Relaxed structures: amorphous Zr69Nb21Ge5Te5 oxide

A learned potential made each cell by melting and quenching, and DFT then relaxed it at 0 K.

A cell of the glass, with its volume free (Ge2Nb6O67Te2Zr22), relaxed in r2SCAN+rVV10:
99
Lattice="10.7273 0 0 0 10.7273 0 0 0 10.7273" pbc="T T T"
O 10.419 1.962 0.131
O 6.495 1.992 0.312
O 1.927 5.652 0.389
Zr 7.071 10.661 0.384
Zr 0.848 3.676 0.468
Zr 4.039 5.274 0.514
O 2.85 3.408 0.734
O 5.786 6.387 0.743
O 0.74 10.378 0.686
O 7.796 4.411 1.041
O 6.496 8.81 0.997
O 9.036 10.541 1.012
O 8.635 7.007 1.111
O 1.07 7.856 1.061
Nb 2.777 10.217 1.113
Zr 9.922 8.586 1.388
O 3.51 1.19 1.575
O 4.964 3.624 1.687
O 10.648 4.958 1.798
O 8.707 2.235 1.934
O 3.805 9.105 2.094
O 3.648 6.479 2.21
Zr 10.317 1.026 2.294
O 1.026 2.547 2.336
Zr 5.388 7.747 2.33
O 6.535 0.418 2.355
Zr 6.698 2.603 2.445
Zr 1.472 6.309 2.477
Zr 8.638 5.417 2.555
Zr 3.283 2.869 2.784
O 1.802 10.576 2.96
O 10.201 7.115 3.059
O 9.992 9.718 3.1
O 6.95 6.728 3.35
O 2.164 4.555 3.491
O 7.183 4.227 3.591
O 4.934 1.976 3.716
O 6.13 9.052 3.985
Nb 5.931 0.305 4.314
O 7.354 1.768 4.318
O 9.609 4.384 4.271
O 10.321 1.66 4.399
O 1.689 7.346 4.423
O 2.386 2.086 4.547
Zr 0.678 3.481 4.55
Zr 10.519 8.419 4.608
Nb 2.36 0.223 4.738
O 4.058 10.349 4.656
Zr 6.922 7.488 5.238
Zr 7.962 3.523 5.297
O 0.662 10.15 5.391
O 8.725 8.297 5.542
O 0.957 4.978 6.065
O 7.403 5.568 6.077
O 6.314 0.268 6.163
Zr 2.027 6.647 6.344
Zr 10.248 0.9 6.387
O 6.173 3.206 6.548
O 5.428 7.648 6.506
O 8.551 1.871 6.627
O 0.582 2.676 6.637
O 0.343 7.886 6.593
O 2.56 0.447 6.775
O 3.738 5.505 6.944
O 3.187 3.077 7.038
O 9.211 4.368 7.153
O 9.389 10.087 7.611
Nb 4.771 3.799 7.705
Zr 6.937 1.375 7.813
O 2.97 7.858 7.757
Nb 0.24 4.35 7.926
Ge 7.609 5.061 7.852
Ge 4.592 6.879 7.917
Te 9.665 8.228 7.901
Nb 2.211 1.731 8.049
O 5.834 5.5 8.199
O 0.425 0.951 8.33
O 0.946 6.085 8.341
O 5.017 1.863 8.483
O 7.372 3.488 8.785
O 8.18 6.302 8.94
Te 4.587 9.792 8.944
O 1.494 3.411 9.045
O 6.457 10.416 8.972
O 5.495 8.093 9.122
O 0.313 8.71 9.175
O 8.362 1.111 9.502
O 4.484 3.927 9.63
O 3.717 6.392 9.556
O 2.778 1.115 9.712
O 9.993 4.248 9.699
Zr 10.11 0.025 9.806
Zr 1.903 7.336 9.786
O 8.648 8.932 10.018
O 2.961 9.071 10.185
Zr 7.25 7.322 10.394
Zr 8.516 3.014 10.51
Zr 4.453 2.135 10.612
O 4.759 10.607 10.707

A cell of the glass, with its volume free (GeNb8O68TeZr22), relaxed in r2SCAN+rVV10:
100
Lattice="10.8359 0 0 0 10.8359 0 0 0 10.8359" pbc="T T T"
O 10.806 6.318 0.008
O 10.394 8.807 0.127
O 3.806 7.014 0.189
O 0.614 2.015 0.399
Zr 8.265 9.019 0.358
O 5.915 3.356 0.569
Zr 1.946 6.084 0.638
O 3.132 1.931 0.936
O 7.352 5.436 1.132
O 1.926 10.423 1.05
O 6.555 8.183 1.153
O 4.456 9.961 1.2
Nb 9.489 5.675 1.348
Zr 5.43 6.616 1.332
Zr 3.905 3.628 1.746
O 0.4 4.995 1.949
O 9.176 7.39 1.937
O 1.824 7.901 1.905
O 10.479 0.28 2.024
O 7.715 10.216 1.992
Zr 1.428 1.543 2.254
O 8.056 2.28 2.289
O 2.901 5.373 2.297
Nb 2.844 9.309 2.36
O 5.34 5.061 2.664
Zr 7.086 3.933 2.762
O 4.474 7.913 2.821
Zr 8.855 0.688 3.039
O 5.305 2.521 3.005
O 8.82 5.041 3.116
Zr 6.247 9.186 3.116
O 2.57 3.021 3.166
O 2.067 0.038 3.486
O 0.103 2.59 3.672
Zr 1.47 4.713 3.726
O 7.036 7.441 3.68
O 4.671 10.725 3.741
Zr 8.908 6.901 4.237
O 0.032 6.017 4.438
O 2.669 8.702 4.424
O 7.442 10.411 4.394
Te 5.411 1.442 4.521
O 7.228 3.617 4.789
O 2.6 6.104 4.791
Zr 4.372 7.083 4.9
O 10.088 8.395 4.864
O 9.296 0.868 5.108
O 5.454 8.809 5.145
Zr 1.061 7.555 5.36
Zr 2.686 10.57 5.436
O 3.795 1.789 5.455
Zr 10.684 2.357 5.618
O 5.501 5.583 5.713
O 1.399 3.823 5.787
O 8.206 6.094 6.013
Ge 8.135 10.585 6.063
O 1.087 0.875 6.288
Nb 6.843 4.535 6.361
O 1.43 9.32 6.533
O 7.712 8.921 6.669
O 9.41 3.35 6.805
O 3.978 7.721 6.848
O 4.077 10.622 6.937
O 1.192 6.348 6.996
O 6.717 0.367 7.07
Zr 5.55 9.121 7.082
O 5.825 3.162 7.166
Nb 1.952 4.714 7.411
O 9.235 0.206 7.523
Zr 4.458 1.707 7.68
Nb 0.278 10.373 7.695
Zr 8.216 7.244 7.829
O 3.62 5.318 7.941
O 10.069 8.586 7.872
O 2.917 2.873 8.012
O 6.164 7.46 8.157
O 7.557 5.051 8.285
O 9.947 6.124 8.381
Zr 9.575 4.177 8.623
O 0.809 4.016 8.806
O 0.575 1.027 8.911
Zr 4.253 6.928 8.938
Zr 7.67 0.81 9.018
O 4.36 9.087 9.163
O 1.079 9.504 9.205
O 5.663 1.296 9.33
O 7.956 2.767 9.328
O 3.342 0.783 9.44
Nb 0.082 7.683 9.428
O 1.878 7.027 9.464
O 8.454 7.585 9.815
Zr 2.147 2.459 9.954
O 6.676 10.056 10.003
O 5.657 5.713 10.085
O 9.03 0.033 10.329
Nb 6.988 4.36 10.29
Nb 4.727 10.516 10.255
O 9.009 4.497 10.627
O 2.793 4.281 10.794
Zr 0.216 10.78 10.772

A cell of the glass, with its volume free (Ge2Nb6O67Te2Zr22), relaxed in r2SCAN+rVV10:
99
Lattice="10.6594 0 0 0 10.6594 0 0 0 10.6594" pbc="T T T"
O 10.62 3.75 0.005
O 10.255 6.443 0.034
O 10.108 9.255 0.037
Zr 1 10.582 0.033
O 7.761 0.522 0.147
O 5.842 4.387 0.307
O 3.768 6.81 0.29
Zr 4.29 8.843 0.334
O 6.126 9.591 0.607
O 1.463 1.829 0.795
Zr 9.185 2.189 0.843
O 4 0.303 0.998
O 3.463 3.252 1.03
O 1.913 5.113 1.032
O 8.587 4.856 1.075
Zr 8.258 9.383 1.304
O 7.209 2.579 1.543
Zr 5.967 0.869 1.596
Zr 4.085 5.156 1.58
O 9.575 0.533 1.911
Ge 7.123 4.377 1.948
Zr 10.584 5.394 1.907
O 1.169 7.307 1.898
O 1.541 10.228 2.018
O 5.954 5.712 2.315
Zr 2.845 1.268 2.355
O 4.286 8.749 2.407
O 10.423 3.341 2.489
O 7.35 7.945 2.686
O 9.652 8.771 2.884
O 7.082 10.543 2.906
O 4.736 1.821 2.989
O 3.538 6.616 3.027
Zr 2.332 8.554 2.994
O 9.558 6.046 3.473
O 7.576 4.015 3.595
Zr 5.568 7.437 3.612
O 4.102 4.466 3.685
O 1.32 4.974 3.819
Zr 9.742 10.601 3.905
O 2.442 2.621 4.027
Ge 0.68 3.138 4.004
O 0.553 1.287 4.099
O 2.946 10.535 4.084
Nb 8.768 7.583 4.189
Nb 2.89 5.664 4.675
O 8.531 1.218 4.755
O 2.34 7.621 4.832
O 7.163 6.832 4.915
O 5.451 9.048 4.918
Zr 4.462 2.819 4.952
O 6.138 1.701 5.062
O 8.5 9.332 5.129
Zr 7.763 3.064 5.283
O 10.243 3.541 5.327
O 0.69 9.658 5.262
Zr 6.833 10.533 5.252
O 4.709 6.598 5.513
Te 1.888 0.491 5.569
O 10.137 7.3 5.755
O 5.888 3.989 5.875
O 3.239 4.261 6.088
O 8.229 4.887 6.228
Zr 10.146 5.297 6.435
O 1.525 5.861 6.493
Zr 1.363 8.044 6.644
O 3.931 1.666 6.744
Zr 6.461 5.793 6.682
Zr 4.733 8.441 6.835
O 2.87 9.727 6.806
O 0.021 1.042 6.996
O 5.858 10.336 7.129
O 7.929 2.083 7.25
O 6.356 7.635 7.539
O 3.188 7.192 7.665
Nb 3.029 5.184 7.832
O 10.145 3.795 8.035
Nb 9.578 1.896 8.075
O 9.466 6.385 8.147
O 4.854 5.167 8.154
O 8.555 9.99 8.193
Nb 3.998 0.57 8.251
O 0.773 8.201 8.573
O 7.288 5.148 8.711
O 2.938 3.382 8.909
Zr 9.392 8.339 8.96
O 4.652 9.33 8.964
O 2.392 0.587 9.153
O 1.695 5.417 9.228
Zr 6.782 10.09 9.183
Te 6.282 3.633 9.258
O 5.424 1.134 9.379
Zr 9.258 4.967 9.586
O 10.155 1.254 9.826
O 8.141 3.054 9.764
O 7.783 8.34 10.135
Nb 1.944 3.507 10.51
Zr 1.583 7.082 10.493
O 2.31 8.965 10.592

A cell of the glass, with its volume free (Ge2Nb6O67Te2Zr22), relaxed in r2SCAN+rVV10:
99
Lattice="10.9355 0 0 0 10.9355 0 0 0 10.9355" pbc="T T T"
O 4.706 5.483 0.019
O 4.699 8.528 0.058
O 1.306 9.121 0.165
Zr 10.186 3.452 0.436
Zr 2.539 5.438 0.38
O 0.497 5.246 0.533
O 9.807 10.555 0.647
O 2.072 1.342 0.692
O 8.623 2.144 0.943
Nb 7.923 10.84 0.974
Ge 3.743 1.371 1.226
O 8.834 5.012 1.189
Te 6.982 5.519 1.167
O 4.505 10.703 1.167
O 4.905 2.779 1.339
O 7.473 9.172 1.501
Zr 10.22 6.71 1.574
Te 0.493 10.099 1.561
O 2.709 7.087 1.911
Zr 3.925 8.751 1.916
O 2.929 4.503 2.24
O 10.811 8.517 2.306
O 10.375 3.153 2.531
O 7.312 0.67 2.57
O 6.642 4.178 2.565
Zr 8.161 2.682 2.838
O 8.654 6.855 2.814
O 3.596 1.725 2.998
O 5.28 8.04 3.062
O 2.725 9.895 3.096
O 0.454 5.784 3.152
Zr 4.877 3.352 3.447
Zr 7.24 7.992 3.525
Zr 2.493 5.886 3.569
O 9.23 1.22 4.076
O 6.448 2.245 4.129
Zr 10.776 4.157 4.205
O 8.028 9.566 4.239
O 4.358 5.222 4.295
Zr 3.243 0.34 4.4
O 8.743 4.167 4.369
Zr 7.269 0.336 4.871
O 1.556 1.309 5.022
O 1.758 4.382 5.025
O 0.344 9.972 4.973
O 5.178 10.785 5.019
O 7.005 6.592 5.164
Nb 10.476 0.764 5.378
O 3.981 2.385 5.415
O 1.749 7.407 5.395
O 10.474 5.719 5.801
O 10.644 2.692 5.913
Zr 8.504 5.458 5.918
O 4.876 7.957 5.937
Ge 1.47 9.056 5.965
O 3.032 9.967 6.036
O 5.94 4.059 6.122
Zr 5.07 5.97 6.102
Zr 2.048 2.769 6.42
O 9.144 0.224 6.48
O 6.879 9.799 6.541
O 6.914 1.48 6.643
Nb 4.998 9.615 6.689
Nb 5.365 2.503 6.901
O 3.202 5.696 6.897
Nb 1.302 5.894 6.878
O 8.497 3.967 7.245
O 0.996 9.364 7.6
O 0.993 4.179 7.657
O 1.021 1.538 7.759
O 3.539 2.499 7.888
O 8.47 6.531 7.92
O 5.32 0.167 8.069
O 5.763 5.877 8.054
Zr 7.647 0.055 8.215
Zr 10.173 2.817 8.164
O 0.908 6.971 8.238
O 4.04 8.726 8.384
O 6.042 3.205 8.614
O 8.81 1.538 8.735
O 8.969 9.509 8.719
Zr 7.549 4.737 8.901
O 6.512 8.661 9.104
Zr 1.995 8.689 9.19
Nb 8.347 7.87 9.277
Zr 2.202 1.689 9.528
Zr 5 7.095 9.538
O 2.769 10.618 9.475
O 9.37 4.173 9.606
O 2.887 6.916 9.889
Zr 4.837 10.341 9.942
O 0.295 2.443 10.002
O 2.852 3.725 10.244
O 7.101 6.459 10.195
O 6.88 0.122 10.304
O 4.304 1.477 10.263
Zr 4.89 3.45 10.314
O 9.492 7.506 10.718
O 6.842 4.077 10.823

A cell of the glass, with its volume free (GeNb8O70TeZr23), relaxed in r2SCAN+rVV10:
103
Lattice="11.0065 0 0 0 11.0065 0 0 0 11.0065" pbc="T T T"
Nb 8.946 2.167 0.026
O 0.627 5.345 0.086
O 5.369 4.094 0.252
O 10.693 2.999 0.44
Zr 9.648 10.073 0.55
O 4.533 1.326 0.623
Zr 6.689 8.004 0.639
Zr 3.797 9.095 0.89
O 8.278 3.716 1.008
Te 2.702 1.241 1.214
O 3.029 5.254 1.219
O 6.897 6.046 1.196
Nb 1.729 6.561 1.196
Zr 9.88 5.182 1.325
O 4.763 7.313 1.358
O 9.397 1.066 1.615
O 10.791 6.996 1.746
Zr 4.955 5.364 1.853
O 2.153 8.391 2.011
O 5.699 9.559 1.968
O 8.062 8.836 2.07
O 3.14 10.677 2.192
O 0.965 0.781 2.349
O 10.544 9.548 2.342
O 2.945 2.555 2.487
Nb 10.711 2.177 2.774
O 10.749 4.003 2.766
O 8.829 6.006 2.907
O 1.745 6.144 3.181
Zr 1.338 9.871 3.28
Zr 9.544 7.923 3.384
Nb 6.886 9.898 3.465
O 4.071 4.354 3.618
O 5.81 5.998 3.708
O 6.907 0.665 3.895
O 7.034 3.544 3.98
O 9.666 1.822 4.245
O 1.102 2.366 4.352
Nb 3.038 2.817 4.47
Zr 7.667 5.417 4.456
O 0.344 8.131 4.46
O 8.501 9.526 4.481
O 4.155 1.431 4.723
O 5.979 8.935 4.829
Nb 1.464 6.403 4.95
O 2.535 9.535 4.973
O 0.262 10.701 5.007
Zr 7.78 2.141 5.091
O 3.58 6.985 5.087
O 8.513 7.162 5.106
Nb 4.587 5.38 5.189
O 10.845 5.534 5.285
O 2.413 4.763 5.586
O 8.643 4.12 5.878
Zr 4.138 8.885 5.907
Zr 0.18 1.456 6.043
O 4.43 3.605 6.034
O 6.231 5.793 6.09
O 2.43 2.137 6.438
Zr 7.689 8.64 6.412
Zr 0.496 9.204 6.438
Ge 10.123 4.644 6.619
O 9.244 1.454 6.694
O 1.459 7.375 6.667
O 4.883 10.583 6.657
O 6.65 1.918 6.761
Zr 4.591 1.536 6.879
O 0.289 3.411 7.104
O 9.764 8.609 7.101
O 5.67 8.256 7.417
O 0.686 0.001 7.549
Zr 2.69 3.896 7.544
O 7.736 10.263 7.588
O 4.044 5.894 7.726
O 7.85 7.105 7.807
O 3.178 8.828 7.851
Nb 5.937 6.302 8.079
O 10.079 5.416 8.183
Zr 7.928 1.065 8.264
O 3.407 0.613 8.386
O 4.243 3.038 8.508
O 6.688 4.656 8.51
O 1.691 5.185 8.713
Zr 2.209 7.187 8.71
Zr 4.685 10.008 8.785
O 5.852 0.752 8.923
Zr 9.497 7.34 8.979
O 0.415 7.935 9.055
O 1.568 2.514 9.243
O 9.606 2.527 9.234
Zr 1.615 0.447 9.293
Zr 0.16 3.94 9.526
O 6.238 6.73 9.902
O 7.234 2.635 10.02
Zr 5.226 2.355 10.102
O 8.451 0.379 10.341
O 3.025 10.199 10.338
O 9.074 5.717 10.433
O 5.41 9.116 10.442
Zr 7.186 4.842 10.507
O 8.696 8.506 10.524
O 0.206 10.697 10.591
O 2.66 7.477 10.688

A cell of the glass, with its volume free (Ge2Nb6O67Te2Zr22), relaxed in r2SCAN+rVV10:
99
Lattice="10.8761 0 0 0 10.8761 0 0 0 10.8761" pbc="T T T"
O 7.729 2.723 0.001
O 0.299 6.297 0.159
O 0.779 2.817 0.361
O 3.182 5.212 0.438
Zr 3.427 10.817 0.4
O 9.833 1.298 0.812
Zr 6.821 6.804 0.844
Nb 7.861 1.192 1.049
O 1.276 10.546 0.976
O 4.785 7.364 1.172
O 9.605 4.597 1.282
O 3.348 1.762 1.47
O 6.625 8.992 1.647
O 6.731 4.952 1.696
O 8.662 7.348 1.652
Zr 10.588 6.423 2
O 6.158 1.821 2.087
Zr 10.477 3.005 2.081
O 3.528 9.685 2.167
O 8.698 10.647 2.27
O 1.816 7.164 2.393
O 8.566 2.563 2.658
O 0.758 4.706 2.711
Zr 1.501 9.361 2.717
Nb 8.255 8.969 2.766
O 10.493 8.532 2.912
Nb 4.371 1.972 2.978
Te 3.246 5.987 2.985
Zr 6.966 3.67 3.158
Zr 5.2 8.959 3.22
O 6.669 7.297 3.481
O 1.124 0.211 3.612
O 4.925 3.632 3.635
O 4.722 0.403 3.82
O 3.959 7.444 4
O 6.864 9.991 4.003
O 0.157 2.71 4.088
O 9.973 6.135 4.088
O 2.803 2.283 4.481
O 2.534 5.219 4.542
O 8.583 8.399 4.595
O 1.617 8.701 4.697
Ge 1.199 1.461 4.762
Zr 0.462 4.774 4.769
O 7.484 4.794 4.862
O 6.98 2.13 5.122
Nb 7.508 6.723 5.126
Zr 10.528 7.989 5.153
O 4.761 9.445 5.369
Zr 6.068 0.279 5.479
Zr 3.179 8.446 5.938
O 9.847 3.955 6.107
O 0.698 6.501 6.097
Nb 3.471 3.228 6.189
O 6.115 7.169 6.226
O 4.572 1.578 6.309
O 4.781 4.444 6.423
O 10.493 9.528 6.402
O 0.904 1.321 6.458
Zr 7.919 3.26 6.541
O 1.609 3.964 6.489
O 8.888 6.989 6.454
O 9.019 1.495 6.93
O 3.301 6.709 6.866
Zr 10.792 2.851 7.535
O 2.533 9.523 7.521
O 6.17 10.811 7.545
Zr 5.139 6.129 7.738
O 7.131 5.334 7.803
Zr 1.467 5.862 7.822
Zr 9.735 10.611 7.769
O 3.29 2.692 8.016
O 6.587 2.708 8.065
O 8.303 9.227 8.176
Zr 4.994 1.526 8.392
Zr 8.487 6.977 8.47
O 9.085 3.678 8.63
O 10.331 6.33 8.595
O 3.386 5.211 8.801
O 4.958 7.975 8.78
O 0.878 4.154 8.903
O 10.548 1.349 8.97
Ge 1.818 9.061 9.031
O 1.917 7.3 9.144
Zr 6.464 9.557 9.228
O 0.292 9.869 9.32
Zr 6.957 4.09 9.636
O 4.945 0.057 9.904
O 2.357 0.992 9.903
O 5.611 5.776 9.938
O 4.973 3.1 9.994
O 7.323 7.923 10.02
Te 3.121 3.741 10.092
Zr 10.174 4.807 10.164
O 8.249 5.649 10.195
Zr 3.803 6.978 10.371
O 2.962 9.023 10.42
O 7.467 0.008 10.557
Nb 0.566 0.989 10.594
